Relaxed structures: Pm-3m LaMg(100) on P63/mmc Ru(10-10)

3 cells of LaMg(100) on 4 of Ru(10-10), with [011] along [1-210]; the film is strained by +1.5% and −3.7% in the plane and +1.6% along its normal. The learned potential PET-MAD placed the film on the substrate, for up to three pairs of terminations. DFT then relaxed up to 6 Å on each side of the interface, with the rest of the substrate held and the rest of the film rigid, and the same atoms of each slab alone.

The interface (9 La, 9 Mg and 40 Ru atoms), relaxed in r2SCAN+rVV10:
58
Lattice="-5.3983 0 0 -2.6992 -8.5338 0 0 0 35.84" pbc="T T F"
Ru -5.397 -5.338 6.813
Ru -2.698 -5.338 6.813
Ru -5.397 -1.071 6.813
Ru -2.698 -1.071 6.813
Ru -6.746 -7.471 7.475
Ru -4.047 -7.471 7.475
Ru -4.047 -3.204 7.475
Ru -1.348 -3.204 7.475
Ru -6.749 -5.335 8.999
Ru -4.05 -5.335 8.999
Ru -4.05 -1.068 8.999
Ru -1.35 -1.068 8.999
Ru -5.399 -7.469 9.768
Ru -2.699 -7.469 9.768
Ru -5.399 -3.202 9.768
Ru -2.699 -3.202 9.768
Ru -5.399 -5.334 11.353
Ru -2.7 -5.334 11.353
Ru -5.399 -1.067 11.353
Ru -2.7 -1.067 11.353
Ru -6.748 -7.47 12.121
Ru -4.05 -7.47 12.115
Ru -4.05 -3.204 12.12
Ru -1.351 -3.203 12.12
Ru -6.757 -5.336 13.698
Ru -4.04 -5.339 13.698
Ru -4.043 -1.074 13.697
Ru -1.362 -1.072 13.697
Ru -5.4 -7.474 14.425
Ru -2.699 -7.471 14.421
Ru -5.399 -3.205 14.412
Ru -2.701 -3.204 14.453
Ru -5.395 -5.323 15.947
Ru -2.707 -5.362 16.024
Ru -5.41 -1.086 15.955
Ru -2.694 -1.058 16.036
Ru -6.753 -7.482 16.733
Ru -4.045 -7.471 16.74
Ru -4.075 -3.207 16.765
Ru -1.333 -3.215 16.766
La -5.441 -5.902 18.654
La -5.433 -0.668 18.667
La -2.74 -3.307 18.947
Mg -2.737 -6.338 20.983
Mg -2.748 -0.299 21
Mg -5.443 -3.303 21.072
La -2.744 -3.317 22.938
La -5.441 -6.145 22.983
La -5.444 -0.486 23
Mg -2.744 -6.162 24.953
Mg -5.443 -3.318 24.953
Mg -2.744 -0.473 24.953
La -5.443 -6.165 26.977
La -2.744 -3.32 26.977
La -5.443 -0.476 26.977
Mg -2.741 -6.168 29.002
Mg -5.44 -3.323 29.002
Mg -2.741 -0.478 29.002

The strained slab of Pm-3m LaMg(100) alone (9 La and 9 Mg atoms), relaxed in r2SCAN+rVV10:
18
Lattice="-5.3983 0 0 -2.6992 -8.5338 0 0 0 23.04" pbc="T T F"
La -5.465 -6.24 6.611
La -2.765 -3.397 6.609
La -5.465 -0.552 6.607
Mg -2.766 -6.242 8.485
Mg -5.464 -3.395 8.485
Mg -2.766 -0.552 8.485
La -5.465 -6.24 10.433
La -2.764 -3.398 10.431
La -5.465 -0.55 10.432
Mg -2.765 -6.24 12.432
Mg -5.464 -3.396 12.432
Mg -2.765 -0.551 12.432
La -5.464 -6.243 14.456
La -2.765 -3.398 14.456
La -5.464 -0.554 14.456
Mg -2.762 -6.246 16.481
Mg -5.461 -3.401 16.481
Mg -2.762 -0.556 16.481

The interface (9 La, 9 Mg and 40 Ru atoms), relaxed in r2SCAN+rVV10:
58
Lattice="-5.3983 0 0 -2.6992 -8.5338 0 0 0 34.56" pbc="T T F"
Ru -5.397 -5.338 6.743
Ru -2.698 -5.338 6.743
Ru -5.397 -1.071 6.743
Ru -2.698 -1.071 6.743
Ru -6.746 -7.471 7.404
Ru -4.047 -7.471 7.404
Ru -4.047 -3.204 7.404
Ru -1.348 -3.204 7.404
Ru -6.749 -5.335 8.928
Ru -4.05 -5.335 8.928
Ru -4.05 -1.068 8.928
Ru -1.35 -1.068 8.928
Ru -5.399 -7.469 9.698
Ru -2.699 -7.469 9.698
Ru -5.399 -3.202 9.698
Ru -2.699 -3.202 9.698
Ru -5.399 -5.334 11.282
Ru -2.7 -5.334 11.282
Ru -5.399 -1.067 11.282
Ru -2.7 -1.067 11.282
Ru -6.75 -7.467 12.041
Ru -4.048 -7.467 12.04
Ru -4.049 -3.2 12.051
Ru -1.35 -3.2 12.053
Ru -6.738 -5.333 13.629
Ru -4.058 -5.335 13.626
Ru -4.04 -1.063 13.626
Ru -1.36 -1.066 13.628
Ru -5.397 -7.466 14.431
Ru -2.699 -7.466 14.38
Ru -5.395 -3.213 14.381
Ru -2.703 -3.185 14.38
Ru -2.703 -5.305 15.788
Ru -5.397 -1.092 15.787
Ru -5.398 -5.315 15.979
Ru -2.698 -1.081 15.977
Ru -6.764 -7.464 16.696
Ru -4.028 -7.465 16.697
Ru -4.048 -3.196 16.764
Ru -1.349 -3.197 16.75
Mg -2.681 -5.433 18.265
Mg -5.385 -0.937 18.26
Mg -5.393 -7.427 18.905
La -5.379 -4.223 19.465
La -2.688 -2.108 19.465
La -2.69 -7.456 20.638
Mg -2.689 -4.465 21.946
Mg -5.379 -1.893 21.953
Mg -5.388 -7.404 22.126
La -2.686 -7.431 24.051
La -5.385 -4.586 24.051
La -2.686 -1.742 24.051
Mg -5.383 -7.431 26.055
Mg -2.684 -4.587 26.055
Mg -5.383 -1.742 26.055
La -2.685 -7.434 27.942
La -5.384 -4.59 27.942
La -2.685 -1.745 27.942

The strained slab of Pm-3m LaMg(100) alone (9 La and 9 Mg atoms), relaxed in r2SCAN+rVV10:
18
Lattice="-5.3983 0 0 -2.6992 -8.5338 0 0 0 23.04" pbc="T T F"
Mg -5.377 -7.411 6.474
Mg -2.679 -4.566 6.473
Mg -5.376 -1.716 6.474
La -2.678 -7.408 8.585
La -5.377 -4.562 8.586
La -2.677 -1.721 8.586
Mg -5.377 -7.408 10.607
Mg -2.678 -4.564 10.608
Mg -5.377 -1.717 10.608
La -2.678 -7.407 12.598
La -5.377 -4.562 12.598
La -2.678 -1.718 12.598
Mg -5.375 -7.407 14.602
Mg -2.676 -4.563 14.602
Mg -5.376 -1.718 14.602
La -2.677 -7.41 16.489
La -5.376 -4.566 16.489
La -2.677 -1.721 16.489
